Relaxed crystal structures

Mn3FeGe3 (P4/nmm), relaxed in r2SCAN:
{"group": "P4/nmm", "origin": 2, "cell": {"a": 4.428, "c": 10.721}, "sites": [["Mn", "2c", 0.25, 0.25, 0.2306], ["Mn", "4f", 0.75, 0.25, 0.3668], ["Fe", "2c", 0.25, 0.25, 0.7709], ["Ge", "2c", 0.25, 0.25, 0.5096], ["Ge", "4f", 0.75, 0.25, 0.1167]]}

Mn3FeGe3 (Cm), relaxed in r2SCAN:
{"group": "Cm", "cell": {"a": 6.78, "b": 11.789, "c": 5.387, "beta": 90.12}, "sites": [["Mn", "2a", 0, 0, 0], ["Mn", "2a", 0.0024, 0, 0.5053], ["Mn", "4b", 0.0045, 0.3295, 0.0042], ["Mn", "4b", 0.4955, 0.1653, 0.5078], ["Fe", "2a", 0.3299, 0, 0.7268], ["Fe", "2a", 0.6763, 0, 0.2244], ["Ge", "2a", 0.3194, 0, 0.2551], ["Ge", "2a", 0.6792, 0, 0.7538], ["Ge", "4b", 0.158, 0.175, 0.748], ["Ge", "4b", 0.3431, 0.3233, 0.2663]]}

Mn3FeGe3 (P-31m), relaxed in r2SCAN:
{"group": "P-31m", "cell": {"a": 7.156, "c": 18.637}, "sites": [["Mn", "2c", "1/3", "2/3", 0], ["Mn", "6k", 0.2421, 0, 0.0672], ["Ge", "6k", 0.6057, 0, 0.0675], ["Fe", "4h", "1/3", "2/3", 0.1324], ["Mn", "6k", 0.7598, 0, 0.1989], ["Ge", "6k", 0.3963, 0, 0.1983], ["Mn", "4h", "1/3", "2/3", 0.2667], ["Mn", "6k", 0.2631, 0, 0.332], ["Ge", "6k", 0.6157, 0, 0.3349], ["Fe", "4h", "1/3", "2/3", 0.3971], ["Ge", "6k", 0.3376, 0, 0.4692]]}

Mn3FeGe3 (P-1), relaxed in r2SCAN:
{"group": "P-1", "cell": {"a": 5.204, "b": 6.774, "c": 6.919, "alpha": 112.13, "beta": 107.02, "gamma": 102.93}, "sites": [["Mn", "2i", 0.023, 0.4521, 0.1867], ["Mn", "2i", 0.1727, 0.1816, 0.7391], ["Mn", "2i", 0.4292, 0.2617, 0.4588], ["Fe", "1a", 0, 0, 0], ["Fe", "1d", 0.5, 0, 0], ["Ge", "2i", 0.0855, 0.7598, 0.6025], ["Ge", "2i", 0.3161, 0.8399, 0.227], ["Ge", "2i", 0.482, 0.3936, 0.1646]]}

Mn3FeGe3 (P2), relaxed in r2SCAN:
{"group": "P2", "cell": {"a": 7.449, "b": 29.089, "c": 5.003, "beta": 90.08}, "sites": [["Ge", "1a", 0, 0, 0], ["Mn", "2e", 0.7291, -0.0004, 0.7321], ["Ge", "2e", 0.3867, -0.0005, 0.7493], ["Mn", "2e", 0.1291, 0.0573, 0.7158], ["Mn", "2e", 0.1299, 0.9424, 0.7196], ["Ge", "2e", 0.8009, 0.0849, 0.7609], ["Ge", "2e", 0.8014, 0.9144, 0.7565], ["Ge", "2e", 0.306, 0.1298, 0.746], ["Ge", "2e", 0.3054, 0.8692, 0.7422], ["Mn", "2e", 0.6127, 0.1641, 0.7526], ["Mn", "2e", 0.6133, 0.8353, 0.754], ["Ge", "2e", 0.8925, 0.2132, 0.7521], ["Ge", "2e", 0.8928, 0.7859, 0.752], ["Mn", "2e", 0.2389, 0.211, 0.7469], ["Mn", "2e", 0.2403, 0.7877, 0.7463], ["Mn", "2e", 0.7614, 0.2918, 0.748], ["Mn", "2e", 0.7615, 0.7074, 0.7469], ["Ge", "2e", 0.1087, 0.2894, 0.7509], ["Ge", "2e", 0.1082, 0.7095, 0.7517], ["Mn", "2e", 0.3914, 0.3386, 0.7516], ["Mn", "2e", 0.3914, 0.6607, 0.7514], ["Ge", "2e", 0.7005, 0.3737, 0.7471], ["Ge", "2e", 0.7004, 0.6256, 0.7472], ["Ge", "2e", 0.2001, 0.416, 0.7488], ["Ge", "2e", 0.2005, 0.5831, 0.7486], ["Mn", "2e", 0.8882, 0.4495, 0.7483], ["Mn", "2e", 0.8882, 0.5498, 0.7486], ["Mn", "2e", 0.2563, 0.4996, 0.7533], ["Ge", "2e", 0.6111, 0.4996, 0.7424], ["Mn", "1c", 0.5, 0.0707, 0], ["Mn", "1c", 0.5, 0.9281, 0], ["Fe", "1d", 0.5, 0.0718, 0.5], ["Fe", "1d", 0.5, 0.9275, 0.5], ["Fe", "1a", 0, 0.1432, 0], ["Mn", "1a", 0, 0.8561, 0], ["Fe", "1b", 0, 0.1434, 0.5], ["Fe", "1b", 0, 0.8555, 0.5], ["Ge", "1c", 0.5, 0.2518, 0], ["Ge", "1c", 0.5, 0.7474, 0], ["Ge", "1d", 0.5, 0.2516, 0.5], ["Ge", "1d", 0.5, 0.7471, 0.5], ["Fe", "1a", 0, 0.3586, 0], ["Fe", "1a", 0, 0.6403, 0], ["Fe", "1b", 0, 0.3585, 0.5], ["Fe", "1b", 0, 0.6405, 0.5], ["Mn", "1c", 0.5, 0.4294, 0], ["Mn", "1c", 0.5, 0.5698, 0], ["Fe", "1d", 0.5, 0.4285, 0.5], ["Fe", "1d", 0.5, 0.5707, 0.5]]}

Mn3FeGe3 (C2/m), relaxed in r2SCAN:
{"group": "C2/m", "cell": {"a": 12.841, "b": 3.9, "c": 8.605, "beta": 98.91}, "sites": [["Mn", "2a", 0, 0, 0], ["Mn", "2d", 0, 0.5, 0.5], ["Mn", "4i", 0.151, 0, 0.821], ["Mn", "4i", 0.3242, 0, 0.6506], ["Fe", "4i", 0.3429, 0, 0.9778], ["Ge", "4i", 0.2115, 0, 0.1681], ["Ge", "4i", 0.5107, 0, 0.8022], ["Ge", "4i", 0.8679, 0, 0.4797]]}

Mn3FeGe3 (P-6c2), relaxed in r2SCAN:
{"group": "P-6c2", "cell": {"a": 6.969, "c": 4.927}, "sites": [["Fe", "2e", "2/3", "1/3", 0], ["Mn", "6k", 0.2389, 1.012, 0.25], ["Ge", "6k", 0.58, 0.9761, 0.25]]}

Mn3FeGe3 (C2/m), relaxed in r2SCAN:
{"group": "C2/m", "cell": {"a": 99.3, "b": 3.493, "c": 6.031, "beta": 89.14}, "sites": [["Mn", "2a", 0, 0, 0], ["Mn", "2c", 0, 0, 0.5], ["Mn", "4i", 0.5309, 0, -0.0071], ["Mn", "4i", 0.5313, 0, 0.4929], ["Mn", "4i", 0.0628, 0, -0.016], ["Mn", "4i", 0.0618, 0, 0.4841], ["Mn", "4i", 0.5924, 0, -0.0211], ["Mn", "4i", 0.5944, 0, 0.4791], ["Mn", "4i", 0.1265, 0, 0.9672], ["Mn", "4i", 0.1227, 0, 0.4665], ["Mn", "4i", 0.6516, 0, 0.9792], ["Mn", "4i", 0.6612, 0, 0.4618], ["Mn", "4i", 0.1874, 0, 0.5739], ["Mn", "4i", 0.1997, 0, 0.073], ["Mn", "4i", 0.7248, 0, 0.9506], ["Mn", "4i", 0.7375, 0, 0.4461], ["Fe", "4i", 0.1698, 0, 0.1562], ["Fe", "4i", 0.6788, 0, 0.8868], ["Fe", "4i", 0.7081, 0, 0.3795], ["Fe", "4i", 0.2164, 0, 0.6421], ["Fe", "4i", 0.2459, 0, 0.1338], ["Ge", "4i", 0.2394, 0, 0.7458], ["Ge", "4i", 0.2228, 0, 0.2509], ["Ge", "4i", 0.7018, 0, 0.7726], ["Ge", "4i", 0.6847, 0, 0.2762], ["Ge", "4i", 0.164, 0, 0.7535], ["Ge", "4i", 0.1453, 0, 0.2692], ["Ge", "4i", 0.6357, 0, 0.6713], ["Ge", "4i", 0.6141, 0, 0.2011], ["Ge", "4i", 0.1042, 0, 0.7461], ["Ge", "4i", 0.0829, 0, 0.2407], ["Ge", "4i", 0.5729, 0, 0.7214], ["Ge", "4i", 0.5517, 0, 0.2324], ["Ge", "4i", 0.0417, 0, 0.745], ["Ge", "4i", 0.0206, 0, 0.2466], ["Ge", "4i", 0.5105, 0, 0.746]]}

Mn3FeGe3 (Cmc21), relaxed in r2SCAN:
{"group": "Cmc2_1", "cell": {"a": 3.48, "b": 99.259, "c": 6.095}, "sites": [["Mn", "4a", 0, 0.0062, 0.9747], ["Mn", "4a", 0, 0.5317, 0.0906], ["Mn", "4a", 0, 0.543, 0.5829], ["Mn", "4a", 0, 0.0713, 0.443], ["Mn", "4a", 0, 0.0807, 0.9552], ["Mn", "4a", 0, 0.6083, -0.0115], ["Mn", "4a", 0, 0.6121, 0.46], ["Mn", "4a", 0, 0.1402, 0.4804], ["Mn", "4a", 0, 0.1427, -0.0208], ["Mn", "4a", 0, 0.6718, -0.024], ["Mn", "4a", 0, 0.6731, 0.4761], ["Mn", "4a", 0, 0.2038, -0.0224], ["Mn", "4a", 0, 0.2032, 0.4777], ["Mn", "4a", 0, 0.7344, -0.023], ["Mn", "4a", 0, 0.7346, 0.477], ["Fe", "4a", 0, 0.5145, 0.6617], ["Fe", "4a", 0, 0.0234, 0.3996], ["Fe", "4a", 0, 0.0522, 0.8982], ["Fe", "4a", 0, 0.562, 0.1542], ["Fe", "4a", 0, 0.5878, 0.626], ["Ge", "4a", 0, 0.5085, 0.2737], ["Ge", "4a", 0, 0.0291, 0.7922], ["Ge", "4a", 0, 0.0469, 0.2875], ["Ge", "4a", 0, 0.566, 0.7512], ["Ge", "4a", 0, 0.5876, 0.2455], ["Ge", "4a", 0, 0.1025, 0.7129], ["Ge", "4a", 0, 0.1208, 0.2008], ["Ge", "4a", 0, 0.6306, 0.7512], ["Ge", "4a", 0, 0.6519, 0.2402], ["Ge", "4a", 0, 0.1619, 0.7139], ["Ge", "4a", 0, 0.183, 0.2203], ["Ge", "4a", 0, 0.693, 0.7341], ["Ge", "4a", 0, 0.714, 0.23], ["Ge", "4a", 0, 0.224, 0.7244], ["Ge", "4a", 0, 0.245, 0.2271]]}

Mn3FeGe3 (Pm), relaxed in r2SCAN:
{"group": "Pm", "cell": {"a": 7.4, "b": 29.114, "c": 5.02, "beta": 90.09}, "sites": [["Ge", "1a", 0, 0, 0], ["Fe", "1a", 0.7362, 0, 0.7326], ["Mn", "1a", 0.2734, 0, 0.2805], ["Ge", "1a", 0.3991, 0, 0.7643], ["Ge", "1a", 0.619, 0, 0.266], ["Mn", "2c", 0.1501, 0.0582, 0.7469], ["Mn", "2c", 0.8867, 0.0545, 0.3215], ["Ge", "2c", 0.8175, 0.0843, 0.7873], ["Ge", "2c", 0.2122, 0.0856, 0.2691], ["Ge", "2c", 0.3202, 0.1315, 0.7651], ["Ge", "2c", 0.7124, 0.129, 0.2808], ["Mn", "2c", 0.6318, 0.1624, 0.7768], ["Mn", "2c", 0.4055, 0.1648, 0.2712], ["Ge", "2c", 0.9046, 0.2147, 0.7788], ["Ge", "2c", 0.1229, 0.2139, 0.2742], ["Mn", "2c", 0.2574, 0.2129, 0.7709], ["Mn", "2c", 0.7749, 0.2106, 0.279], ["Fe", "2c", 0.7774, 0.2937, 0.7829], ["Mn", "2c", 0.2585, 0.2919, 0.2833], ["Ge", "2c", 0.1169, 0.29, 0.7784], ["Ge", "2c", 0.9083, 0.2898, 0.2798], ["Mn", "2c", 0.405, 0.3387, 0.7765], ["Mn", "2c", 0.6264, 0.3385, 0.2717], ["Ge", "2c", 0.7168, 0.374, 0.7669], ["Ge", "2c", 0.3164, 0.374, 0.2803], ["Ge", "2c", 0.2157, 0.4166, 0.7707], ["Ge", "2c", 0.8156, 0.4166, 0.2799], ["Mn", "2c", 0.9026, 0.45, 0.7765], ["Mn", "2c", 0.1279, 0.4499, 0.2756], ["Mn", "1b", 0.272, 0.5, 0.7707], ["Mn", "1b", 0.759, 0.5, 0.2765], ["Ge", "1b", 0.6264, 0.5, 0.7705], ["Ge", "1b", 0.4046, 0.5, 0.2768], ["Mn", "2c", 0.5111, 0.0714, 0.0191], ["Fe", "2c", 0.515, 0.0719, 0.5213], ["Mn", "2c", 0.0154, 0.1441, 0.0249], ["Fe", "2c", 0.0126, 0.1441, 0.526], ["Ge", "2c", 0.5201, 0.2533, 0.0273], ["Ge", "2c", 0.5235, 0.2536, 0.5308], ["Mn", "2c", 0.0145, 0.3595, 0.0239], ["Fe", "2c", 0.018, 0.3594, 0.5218], ["Mn", "2c", 0.5161, 0.4293, 0.0239], ["Fe", "2c", 0.5157, 0.4291, 0.524]]}

Mn3FeGe3 (Pmma), relaxed in r2SCAN:
{"group": "Pmma", "cell": {"a": 5.064, "b": 11.884, "c": 6.841}, "sites": [["Mn", "2e", 0.25, 0, 0.2187], ["Mn", "4k", 0.25, 0.1421, 0.8632], ["Fe", "4h", 0, 0.172, 0.5], ["Mn", "4g", 0, 0.3553, 0], ["Mn", "2d", 0, 0.5, 0.5], ["Ge", "2e", 0.25, 0, 0.604], ["Ge", "4k", 0.25, 0.2119, 0.2006], ["Ge", "4k", 0.25, 0.3339, 0.6636], ["Ge", "2f", 0.25, 0.5, 0.1856]]}

Mn3FeGe3 (Cmcm), relaxed in r2SCAN:
{"group": "Cmcm", "cell": {"a": 4.071, "b": 38.683, "c": 5.19}, "sites": [["Mn", "4a", 0, 0, 0], ["Mn", "4c", 0, 0.2334, 0.25], ["Mn", "8f", 0, 0.1113, 0.5014], ["Mn", "8f", 0, 0.3027, 0.0021], ["Fe", "4c", 0, 0.0553, 0.25], ["Fe", "4c", 0, 0.8327, 0.25], ["Ge", "4c", 0, 0.1677, 0.25], ["Ge", "4c", 0, 0.3665, 0.25], ["Ge", "4c", 0, 0.519, 0.25], ["Ge", "4c", 0, 0.5919, 0.25], ["Ge", "4c", 0, 0.7699, 0.25], ["Ge", "4c", 0, 0.9446, 0.25]]}
